Relaxed structures: Pm-3m NiAl(110) on P6/mmm TaB2(10-11)

9 cells of NiAl(110) on 8 of TaB2(10-11), with [2-21] along [10-1-2]; the film is strained by +1.7% and −0.8% in the plane and −0.4% along its normal. The learned potential PET-MAD placed the film on the substrate, for up to three pairs of terminations. DFT then relaxed up to 6 Å on each side of the interface, with the rest of the substrate held and the rest of the film rigid, and the same atoms of each slab alone.

The interface (54 Al, 96 B, 54 Ni and 48 Ta atoms), relaxed in r2SCAN+rVV10:
252
Lattice="0 8.5047 0 -12.3279 0 0 0 0 36" pbc="T T F"
B -12.326 1.838 6.507
B -9.244 1.838 6.507
B -6.162 1.838 6.507
B -3.08 1.838 6.507
B -10.785 6.091 6.507
B -7.703 6.091 6.507
B -4.621 6.091 6.507
B -1.539 6.091 6.507
B -10.786 2.491 6.782
B -7.704 2.491 6.782
B -4.622 2.491 6.782
B -1.54 2.491 6.782
B -9.245 6.744 6.782
B -6.163 6.744 6.782
B -3.081 6.744 6.782
B 0.001 6.744 6.782
Ta -10.786 0.058 6.913
Ta -7.704 0.058 6.913
Ta -4.622 0.058 6.913
Ta -1.54 0.058 6.913
Ta -12.327 4.311 6.913
Ta -9.245 4.311 6.913
Ta -6.163 4.311 6.913
Ta -3.081 4.311 6.913
B -10.786 3.587 8.548
B -7.704 3.587 8.548
B -4.622 3.587 8.548
B -1.54 3.587 8.548
B -9.245 7.839 8.548
B -6.163 7.839 8.548
B -3.081 7.839 8.548
B 0.001 7.839 8.548
Ta -12.326 1.771 8.904
Ta -9.244 1.771 8.904
Ta -6.162 1.771 8.904
Ta -3.08 1.771 8.904
Ta -10.785 6.023 8.904
Ta -7.703 6.023 8.904
Ta -4.621 6.023 8.904
Ta -1.54 6.023 8.904
B -9.246 4.177 9.227
B -6.164 4.177 9.227
B -3.082 4.177 9.227
B 0 4.177 9.227
B -10.787 8.43 9.227
B -7.705 8.43 9.227
B -4.623 8.43 9.227
B -1.541 8.43 9.227
B -10.787 1.073 10.618
B -7.705 1.073 10.618
B -4.623 1.073 10.618
B -1.541 1.073 10.618
B -9.246 5.325 10.618
B -6.164 5.325 10.618
B -3.082 5.325 10.618
B 0 5.325 10.618
Ta -10.787 3.482 10.96
Ta -7.705 3.482 10.96
Ta -4.623 3.482 10.96
Ta -1.541 3.482 10.96
Ta -9.245 7.734 10.96
Ta -6.163 7.734 10.96
Ta -3.082 7.734 10.96
Ta 0 7.734 10.96
B -9.246 1.632 11.309
B -6.164 1.632 11.309
B -3.082 1.632 11.309
B 0 1.632 11.309
B -10.787 5.884 11.309
B -7.705 5.884 11.309
B -4.623 5.884 11.309
B -1.541 5.884 11.309
B -9.246 2.749 12.694
B -6.164 2.749 12.694
B -3.082 2.749 12.694
B 0 2.749 12.694
B -10.787 7.001 12.694
B -7.705 7.001 12.694
B -4.623 7.001 12.694
B -1.541 7.001 12.694
Ta -10.787 0.909 13.02
Ta -7.701 0.906 13.024
Ta -4.62 0.908 13.036
Ta -1.544 0.917 13.028
Ta -9.242 5.159 13.027
Ta -6.162 5.161 13.033
Ta -3.082 5.163 13.033
Ta 0 5.164 13.02
B -10.783 3.309 13.386
B -7.697 3.307 13.398
B -4.624 3.311 13.406
B -1.546 3.313 13.392
B -9.239 7.557 13.388
B -6.161 7.563 13.399
B -3.083 7.566 13.401
B -0.004 7.564 13.39
B -9.238 0.204 14.736
B -6.151 0.216 14.78
B -3.082 0.21 14.794
B -0.006 0.195 14.765
B -10.783 4.449 14.752
B -7.696 4.458 14.776
B -4.62 4.467 14.794
B -1.543 4.457 14.77
Ta -9.241 2.592 15.091
Ta -6.154 2.615 15.137
Ta -3.08 2.612 15.121
Ta -0.003 2.593 15.089
Ta -10.784 6.838 15.089
Ta -7.69 6.858 15.123
Ta -4.615 6.869 15.123
Ta -1.537 6.851 15.114
B -10.794 0.767 15.423
B -0.001 5.025 15.44
B -7.691 0.765 15.464
B -4.616 0.777 15.502
B -1.545 0.774 15.476
B -9.237 5.019 15.454
B -6.158 5.02 15.496
B -3.081 5.029 15.486
B -10.789 1.872 16.837
B -7.714 1.873 16.921
B -1.516 1.903 16.904
B -12.316 6.132 16.867
B -9.255 6.142 16.877
B -6.175 6.154 16.948
B -3.066 6.174 16.923
Ta -9.29 0.05 17.044
B -4.601 1.917 16.979
Ta -12.307 0.056 17.118
Ta -6.164 0.068 17.136
Ta -10.791 4.282 17.082
Ta -7.741 4.321 17.13
Ta -1.494 4.327 17.119
Ta -3.038 0.071 17.173
Ta -4.601 4.317 17.171
B -9.252 2.398 17.55
B -12.288 2.437 17.584
B -3.032 2.506 17.597
B -10.794 6.663 17.575
B -4.632 6.682 17.602
B -1.497 6.72 17.598
B -6.177 2.374 17.712
B -7.732 6.686 17.668
Al -10.739 1.44 19.183
Al -1.576 1.741 19.293
Ni -9.242 3.301 19.327
Ni -10.827 7.655 19.346
Ni -12.049 3.453 19.378
Al -9.911 5.453 19.353
Al -0.293 5.721 19.35
Al -3.047 6.381 19.377
Ni -1.221 7.886 19.382
Al -4.393 2.588 19.518
Ni -2.515 3.96 19.462
Al -8.305 8.195 19.491
Ni -6.271 1.182 19.637
Al -6.878 3.539 19.568
Ni -7.595 5.795 19.596
Al -5.669 7.358 19.598
Ni -3.638 0.282 19.718
Ni -4.959 5.054 19.702
Ni -0.107 1.314 21.191
Ni -9.884 0.41 21.436
Al -7.851 1.812 21.401
Al -10.515 2.827 21.437
Ni -11.239 5.138 21.408
Ni -1.608 6.019 21.424
Ni -2.935 2.202 21.478
Al -0.935 3.644 21.45
Ni -8.486 4.239 21.505
Al -9.151 6.587 21.533
Ni -4.262 6.918 21.54
Al -11.932 7.47 21.472
Ni -7.124 7.94 21.53
Al -2.208 8.377 21.547
Al -5.007 0.77 21.608
Ni -5.696 3.111 21.572
Al -3.618 4.545 21.57
Al -6.353 5.535 21.599
Ni -9.163 2.26 23.449
Ni -3.586 0.32 23.519
Al -11.205 0.841 23.452
Ni -6.424 1.315 23.5
Al -1.543 1.748 23.465
Al -4.308 2.682 23.533
Ni -11.87 3.184 23.505
Al -7.101 3.665 23.509
Ni -2.234 4.089 23.51
Al -9.839 4.628 23.493
Ni -4.993 5.053 23.533
Al -0.233 5.536 23.473
Ni -7.774 6.049 23.503
Al -2.933 6.461 23.523
Ni -10.552 6.966 23.504
Al -5.695 7.437 23.528
Al -8.483 8.417 23.5
Ni -0.891 7.886 23.551
Ni -9.808 0.355 25.521
Al -5.015 0.828 25.513
Ni -0.22 1.3 25.521
Al -7.754 1.773 25.513
Ni -2.959 2.245 25.521
Al -10.494 2.718 25.513
Ni -5.699 3.19 25.521
Al -0.905 3.663 25.513
Ni -8.439 4.135 25.521
Al -3.645 4.608 25.513
Ni -11.178 5.08 25.521
Al -6.384 5.553 25.513
Ni -1.59 6.025 25.521
Al -9.124 6.498 25.513
Ni -4.329 6.97 25.521
Al -11.863 7.443 25.513
Ni -7.069 7.915 25.521
Al -2.275 8.388 25.513
Ni -3.645 0.356 27.478
Al -11.179 0.829 27.532
Ni -6.385 1.301 27.478
Al -1.591 1.774 27.532
Ni -9.125 2.246 27.478
Al -4.33 2.719 27.532
Ni -11.864 3.191 27.478
Al -7.07 3.663 27.532
Ni -2.276 4.136 27.478
Al -9.809 4.608 27.532
Ni -5.015 5.081 27.478
Al -0.221 5.553 27.532
Ni -7.755 6.026 27.478
Al -2.96 6.498 27.532
Ni -10.494 6.971 27.478
Al -5.7 7.443 27.532
Ni -0.906 7.915 27.478
Al -8.439 8.388 27.532
Ni -9.807 0.359 29.439
Ni -0.219 1.304 29.439
Ni -2.959 2.249 29.439
Ni -5.698 3.194 29.439
Ni -8.438 4.139 29.439
Ni -11.177 5.084 29.439
Ni -1.589 6.029 29.439
Ni -4.328 6.974 29.439
Ni -7.068 7.919 29.439
Al -5.014 0.832 29.581
Al -7.754 1.777 29.581
Al -10.493 2.722 29.581
Al -0.905 3.667 29.581
Al -3.644 4.612 29.581
Al -6.384 5.557 29.581
Al -9.123 6.502 29.581
Al -11.863 7.447 29.581
Al -2.275 8.392 29.581

The strained slab of Pm-3m NiAl(110) alone (54 Al and 54 Ni atoms), relaxed in r2SCAN+rVV10:
108
Lattice="0 8.5047 0 -12.3279 0 0 0 0 24" pbc="T T F"
Al -11.152 0.77 6.886
Al -1.563 1.715 6.886
Al -4.303 2.66 6.886
Al -7.042 3.605 6.886
Al -9.782 4.55 6.886
Al -0.193 5.495 6.886
Al -2.933 6.44 6.886
Al -5.673 7.385 6.886
Al -8.412 8.33 6.886
Ni -3.618 0.297 7.08
Ni -6.357 1.242 7.08
Ni -9.097 2.187 7.08
Ni -11.836 3.132 7.08
Ni -2.248 4.077 7.08
Ni -4.987 5.022 7.08
Ni -7.727 5.967 7.08
Ni -10.467 6.912 7.08
Ni -0.878 7.857 7.08
Ni -9.782 0.297 8.993
Al -4.988 0.769 8.975
Ni -0.194 1.242 8.993
Al -7.727 1.714 8.975
Ni -2.933 2.187 8.993
Al -10.467 2.659 8.975
Ni -5.673 3.132 8.993
Al -0.878 3.604 8.975
Ni -8.412 4.077 8.993
Al -3.618 4.549 8.975
Ni -11.151 5.022 8.993
Al -6.357 5.494 8.975
Ni -1.563 5.967 8.993
Al -9.097 6.439 8.975
Ni -4.303 6.912 8.993
Al -11.836 7.384 8.975
Ni -7.042 7.856 8.993
Al -2.248 8.329 8.975
Ni -3.618 0.297 10.981
Al -11.152 0.769 10.994
Ni -6.357 1.242 10.981
Al -1.563 1.714 10.994
Ni -9.097 2.187 10.981
Al -4.303 2.659 10.994
Ni -11.836 3.131 10.981
Al -7.042 3.604 10.994
Ni -2.248 4.077 10.981
Al -9.782 4.549 10.994
Ni -4.987 5.021 10.981
Al -0.193 5.494 10.994
Ni -7.727 5.966 10.981
Al -2.933 6.439 10.994
Ni -10.467 6.911 10.981
Al -5.672 7.384 10.994
Ni -0.878 7.856 10.981
Al -8.412 8.329 10.994
Ni -9.781 0.296 13.005
Al -4.988 0.769 12.997
Ni -0.193 1.241 13.005
Al -7.727 1.714 12.997
Ni -2.933 2.186 13.005
Al -10.467 2.659 12.997
Ni -5.672 3.131 13.005
Al -0.878 3.604 12.997
Ni -8.412 4.076 13.005
Al -3.618 4.549 12.997
Ni -11.151 5.021 13.005
Al -6.357 5.494 12.997
Ni -1.563 5.966 13.005
Al -9.097 6.439 12.997
Ni -4.302 6.911 13.005
Al -11.836 7.384 12.997
Ni -7.042 7.856 13.005
Al -2.248 8.329 12.997
Ni -3.619 0.296 14.962
Al -11.152 0.769 15.016
Ni -6.358 1.242 14.962
Al -1.564 1.714 15.016
Ni -9.098 2.187 14.962
Al -4.303 2.659 15.016
Ni -11.837 3.131 14.962
Al -7.043 3.604 15.016
Ni -2.249 4.076 14.962
Al -9.782 4.549 15.016
Ni -4.988 5.021 14.962
Al -0.194 5.494 15.016
Ni -7.728 5.966 14.962
Al -2.933 6.439 15.016
Ni -10.467 6.911 14.962
Al -5.673 7.384 15.016
Ni -0.879 7.856 14.962
Al -8.412 8.329 15.016
Ni -9.78 0.3 16.923
Ni -0.192 1.245 16.923
Ni -2.932 2.19 16.923
Ni -5.671 3.135 16.923
Ni -8.411 4.08 16.923
Ni -11.15 5.025 16.923
Ni -1.562 5.97 16.923
Ni -4.301 6.915 16.923
Ni -7.041 7.86 16.923
Al -4.987 0.773 17.065
Al -7.727 1.718 17.065
Al -10.466 2.663 17.065
Al -0.878 3.608 17.065
Al -3.618 4.553 17.065
Al -6.357 5.498 17.065
Al -9.097 6.443 17.065
Al -11.836 7.388 17.065
Al -2.248 8.333 17.065
